Relaxed structures: Pm-3m LaAlO3(110) on F-43m ZrCoBi(110)

4 cells of LaAlO3(110) on 3 of ZrCoBi(110), with [001] along [1-1-2]; the film is strained by +0.1% and +0.1% in the plane and +0.1% along its normal. The learned potential PET-MAD placed the film on the substrate, for up to three pairs of terminations. DFT then relaxed up to 6 Å on each side of the interface, with the rest of the substrate held and the rest of the film rigid, and the same atoms of each slab alone.

The interface (28 Al, 33 Bi, 33 Co, 28 La, 84 O and 33 Zr atoms), relaxed in r2SCAN+rVV10:
239
Lattice="4.361 6.1675 0 -8.7221 6.1675 0 0 0 56" pbc="T T F"
Bi -0.003 3.041 7.021
Bi -4.364 9.208 7.021
Bi -0.003 9.208 7.021
Zr -4.364 6.137 7.395
Zr -0.003 6.137 7.395
Zr -4.364 12.304 7.395
Co -2.184 4.608 7.459
Co 2.177 4.608 7.459
Co -2.184 10.776 7.459
Co -0.003 1.503 9.396
Zr -2.181 3.105 9.351
Zr 2.18 3.105 9.351
Co -4.364 7.671 9.396
Co -0.003 7.671 9.396
Zr -2.181 9.273 9.351
Bi -6.544 6.199 9.496
Bi -2.183 6.199 9.496
Bi 2.178 6.199 9.496
Bi -0.001 3.071 11.578
Co -2.182 4.622 11.625
Co 2.179 4.622 11.625
Zr -4.361 6.151 11.628
Zr 0 6.151 11.628
Bi -4.362 9.239 11.578
Bi -0.001 9.239 11.578
Co -2.182 10.79 11.625
Zr -4.361 12.318 11.628
Co 0 1.542 13.772
Zr -2.18 3.084 13.772
Zr 2.181 3.084 13.772
Bi -6.542 6.168 13.772
Bi -2.181 6.168 13.772
Bi 2.18 6.168 13.772
Co -4.361 7.709 13.772
Co 0 7.709 13.772
Zr -2.18 9.251 13.772
Zr 0 0 15.953
Bi -4.361 3.084 15.953
Bi 0 3.084 15.953
Co -6.542 4.626 15.953
Co -2.18 4.626 15.953
Co 2.18 4.626 15.953
Zr -4.361 6.168 15.953
Zr 0 6.168 15.953
Bi -4.361 9.251 15.953
Co 0 1.542 18.133
Zr -2.18 3.084 18.133
Zr 2.181 3.084 18.133
Bi -6.542 6.168 18.133
Bi -2.181 6.168 18.133
Bi 2.18 6.168 18.133
Co -4.361 7.709 18.133
Co 0 7.709 18.133
Zr -2.18 9.251 18.133
Zr 0 0 20.314
Bi -4.361 3.084 20.314
Bi 0 3.084 20.314
Co -6.542 4.626 20.314
Co -2.18 4.626 20.314
Co 2.18 4.626 20.314
Zr -4.361 6.168 20.314
Zr 0 6.168 20.314
Bi -4.361 9.251 20.314
Co 0 1.542 22.494
Zr -2.18 3.084 22.494
Zr 2.181 3.084 22.494
Bi -6.542 6.168 22.494
Bi -2.181 6.168 22.494
Bi 2.18 6.168 22.494
Co -4.361 7.709 22.494
Co 0 7.709 22.494
Zr -2.18 9.251 22.494
Bi -0.008 3.07 24.66
Co -6.521 4.63 24.697
Co -2.198 4.647 24.659
Co 2.182 4.612 24.678
Zr -4.376 6.171 24.662
Zr -0.013 6.155 24.691
Bi -4.34 9.244 24.698
Bi -0.015 9.244 24.659
Zr -4.337 12.309 24.67
Co 0.017 1.471 26.76
Zr -2.234 3.112 26.809
Zr 2.179 3.098 26.848
Bi -2.271 6.239 26.823
Bi 2.2 6.16 26.836
Co -0.024 7.696 26.845
Bi -6.457 6.183 26.908
Co -4.356 7.773 26.915
Zr -2.129 9.306 26.918
Co -2.209 4.522 28.755
Bi -0.09 2.934 28.909
Zr -0.08 5.908 28.871
Co 2.138 4.46 29.046
Zr -8.633 6.116 29.003
Bi -4.234 9.219 29.113
Bi 0.008 9.143 29.201
Co -6.524 4.793 29.255
Zr -4.356 6.17 29.359
O -2.722 6.766 30.661
O -0.355 5.594 30.846
O -0.408 0.566 30.912
O 1.95 3.874 30.859
O -4.916 6.258 31.709
Al -5.992 4.656 31.848
La -7.022 7.782 31.772
La -2.468 4.63 31.936
O -0.493 3.067 32.022
Al 0.714 4.646 32.002
Al -3.641 7.631 31.992
La -4.834 10.764 32.023
Al -1.436 1.448 32.145
La -0.507 7.621 32.094
O -2.591 9.164 32.139
O 1.757 6.207 32.227
O -4.735 3.978 33.134
O -2.69 2.379 33.157
O -7.005 5.468 33.203
O -4.87 8.419 33.179
O -2.698 6.806 33.342
O 1.685 3.803 33.386
O -0.461 5.351 33.383
O -0.444 0.859 33.502
Al -3.705 3.093 34.594
La -4.836 6.14 34.602
O -0.487 7.738 34.591
Al -5.897 9.206 34.635
O -4.786 10.755 34.611
La -0.407 3.08 34.658
O -2.604 4.576 34.717
Al -1.551 6.123 34.689
La 1.75 6.126 34.697
Al -8.051 6.166 34.66
O -6.933 7.665 34.742
La -2.635 9.245 34.658
O -2.622 2.245 35.93
O -4.811 3.833 35.937
O -6.966 5.328 35.942
O -4.752 8.467 35.938
O 1.764 3.838 36.006
O -0.429 5.417 36.016
O -2.607 6.92 35.999
O -0.402 0.699 36.06
Al -1.53 1.521 37.32
O -0.438 3.062 37.32
Al -5.891 4.604 37.32
La -2.619 4.605 37.321
Al 0.65 4.604 37.32
O -4.8 6.146 37.32
O 1.742 6.146 37.32
La -6.98 7.688 37.321
Al -3.711 7.688 37.32
La -0.438 7.688 37.321
O -2.619 9.229 37.32
La -4.799 10.772 37.321
O -0.44 0.75 38.656
O -2.619 2.292 38.657
O -4.801 3.834 38.656
O 1.74 3.834 38.656
O -6.98 5.375 38.657
O -0.439 5.375 38.657
O -2.621 6.918 38.656
O -4.8 8.459 38.657
Al -3.711 3.063 39.992
La -0.438 3.063 39.993
O -2.619 4.604 39.992
Al -8.072 6.146 39.992
La -4.8 6.147 39.993
Al -1.53 6.146 39.992
La 1.742 6.146 39.993
O -6.98 7.688 39.992
O -0.438 7.688 39.992
Al -5.891 9.23 39.992
La -2.619 9.23 39.993
O -4.799 10.771 39.992
O -0.439 0.75 41.329
O -2.621 2.292 41.328
O -4.8 3.834 41.329
O 1.742 3.834 41.329
O -6.982 5.376 41.328
O -0.44 5.376 41.328
O -2.619 6.917 41.329
O -4.801 8.46 41.328
Al -1.53 1.521 42.664
O -0.438 3.062 42.664
Al -5.891 4.604 42.664
La -2.619 4.605 42.665
Al 0.65 4.604 42.664
O -4.8 6.146 42.664
O 1.742 6.146 42.664
La -6.98 7.688 42.665
Al -3.711 7.688 42.664
La -0.438 7.688 42.665
O -2.619 9.229 42.664
La -4.799 10.772 42.665
O -0.389 0.713 43.93
O -4.75 3.796 43.93
O 1.792 3.796 43.93
O -2.569 6.88 43.93
O -2.58 2.265 44.047
O -6.941 5.348 44.047
O -0.4 5.348 44.047
O -4.761 8.432 44.047
Al -3.706 3.06 45.338
La -0.457 3.081 45.316
O -2.601 4.59 45.338
Al -8.067 6.144 45.338
Al -1.525 6.144 45.338
La -4.818 6.165 45.316
La 1.724 6.165 45.316
O -6.962 7.674 45.338
O -0.42 7.674 45.338
Al -5.886 9.227 45.338
La -2.637 9.248 45.316
O -4.781 10.758 45.338
O -0.524 0.81 46.497
O -4.885 3.894 46.497
O 1.657 3.894 46.497
O -2.705 6.977 46.497
O -2.663 2.321 46.812
O -7.024 5.405 46.812
O -0.482 5.405 46.812
O -4.843 8.489 46.812
Al -1.399 1.429 47.947
Al -5.76 4.513 47.947
Al 0.782 4.513 47.947
Al -3.579 7.597 47.947
O -0.548 3.14 48.117
La -2.669 4.643 48.059
O -4.909 6.224 48.117
O 1.632 6.224 48.117
La -7.03 7.727 48.059
La -0.488 7.727 48.059
O -2.729 9.308 48.117
La -4.849 10.81 48.059
O -0.177 0.563 49.023
O -4.538 3.647 49.023
O 2.004 3.646 49.023
O -2.357 6.73 49.023

The strained slab of Pm-3m LaAlO3(110) alone (28 Al, 28 La and 84 O atoms), relaxed in r2SCAN+rVV10:
140
Lattice="4.361 6.1675 0 -8.7221 6.1675 0 0 0 32" pbc="T T F"
O 0.016 0.629 6.968
O -4.345 3.713 6.968
O 2.196 3.712 6.968
O -2.165 6.796 6.968
O -0.347 3.199 7.878
La -2.458 4.691 7.904
O -4.708 6.283 7.878
O 1.833 6.282 7.878
La -6.819 7.775 7.904
La -0.277 7.775 7.903
O -2.528 9.366 7.878
La -4.638 10.858 7.903
Al -1.196 1.486 8.04
Al -5.557 4.569 8.04
Al 0.985 4.569 8.04
Al -3.376 7.653 8.04
O -2.469 2.386 9.152
O -6.83 5.47 9.152
O -0.288 5.47 9.152
O -4.649 8.554 9.152
O -0.333 0.876 9.496
O -4.694 3.96 9.496
O 1.848 3.96 9.496
O -2.513 7.044 9.496
Al -3.506 3.12 10.644
O -2.397 4.648 10.638
Al -7.867 6.203 10.644
Al -1.325 6.203 10.644
O -6.758 7.732 10.638
O -0.216 7.732 10.638
Al -5.686 9.287 10.644
O -4.577 10.816 10.638
La -0.257 3.135 10.668
La -4.618 6.219 10.668
La 1.923 6.219 10.668
La -2.438 9.303 10.668
O -2.371 2.317 11.928
O -6.732 5.401 11.928
O -0.191 5.401 11.928
O -4.552 8.485 11.928
O -0.18 0.768 12.06
O -4.541 3.851 12.06
O 2 3.851 12.06
O -2.361 6.935 12.06
Al -1.328 1.579 13.328
O -0.236 3.12 13.328
Al -5.689 4.663 13.328
La -2.417 4.663 13.329
Al 0.852 4.663 13.328
O -4.597 6.204 13.328
O 1.944 6.204 13.328
La -6.778 7.747 13.329
Al -3.509 7.746 13.328
La -0.236 7.747 13.329
O -2.417 9.288 13.328
La -4.598 10.83 13.329
O -0.238 0.808 14.664
O -2.417 2.35 14.665
O -4.599 3.892 14.664
O 1.942 3.892 14.664
O -6.778 5.434 14.665
O -0.237 5.434 14.665
O -2.419 6.976 14.664
O -4.598 8.517 14.665
Al -3.509 3.121 16
La -0.236 3.121 16.001
O -2.417 4.662 16
Al -7.87 6.205 16
La -4.598 6.205 16.001
Al -1.328 6.205 16
La 1.944 6.205 16.001
O -6.778 7.746 16
O -0.236 7.746 16
Al -5.689 9.288 16
La -2.417 9.288 16.001
O -4.598 10.83 16
O -0.237 0.808 17.337
O -2.419 2.35 17.336
O -4.598 3.892 17.337
O 1.944 3.892 17.337
O -6.78 5.434 17.336
O -0.238 5.434 17.336
O -2.417 6.976 17.337
O -4.599 8.518 17.336
Al -1.328 1.579 18.672
O -0.236 3.12 18.672
Al -5.689 4.663 18.672
La -2.417 4.663 18.673
Al 0.852 4.663 18.672
O -4.597 6.204 18.672
O 1.944 6.204 18.672
La -6.778 7.747 18.673
Al -3.509 7.746 18.672
La -0.236 7.747 18.673
O -2.417 9.288 18.672
La -4.598 10.83 18.673
O -0.187 0.771 19.938
O -4.548 3.855 19.938
O 1.994 3.855 19.938
O -2.367 6.938 19.938
O -2.378 2.323 20.055
O -6.739 5.407 20.055
O -0.198 5.407 20.055
O -4.559 8.49 20.055
Al -3.504 3.118 21.346
La -0.255 3.139 21.324
O -2.399 4.649 21.346
Al -7.865 6.202 21.346
La -4.616 6.223 21.324
Al -1.323 6.202 21.346
La 1.926 6.223 21.324
O -6.76 7.732 21.346
O -0.218 7.732 21.346
Al -5.684 9.285 21.346
La -2.435 9.307 21.324
O -4.579 10.816 21.346
O -0.322 0.868 22.505
O -4.683 3.952 22.505
O 1.859 3.952 22.505
O -2.503 7.036 22.505
O -2.461 2.38 22.82
O -6.822 5.463 22.82
O -0.28 5.463 22.82
O -4.641 8.547 22.82
Al -1.197 1.488 23.955
Al -5.558 4.571 23.955
Al 0.984 4.571 23.955
Al -3.377 7.655 23.955
O -0.346 3.199 24.125
La -2.467 4.701 24.067
O -4.707 6.282 24.125
O 1.834 6.282 24.125
La -6.828 7.785 24.067
La -0.286 7.785 24.067
O -2.527 9.366 24.125
La -4.647 10.869 24.067
O 0.026 0.621 25.03
O -4.336 3.705 25.03
O 2.206 3.705 25.03
O -2.155 6.788 25.03
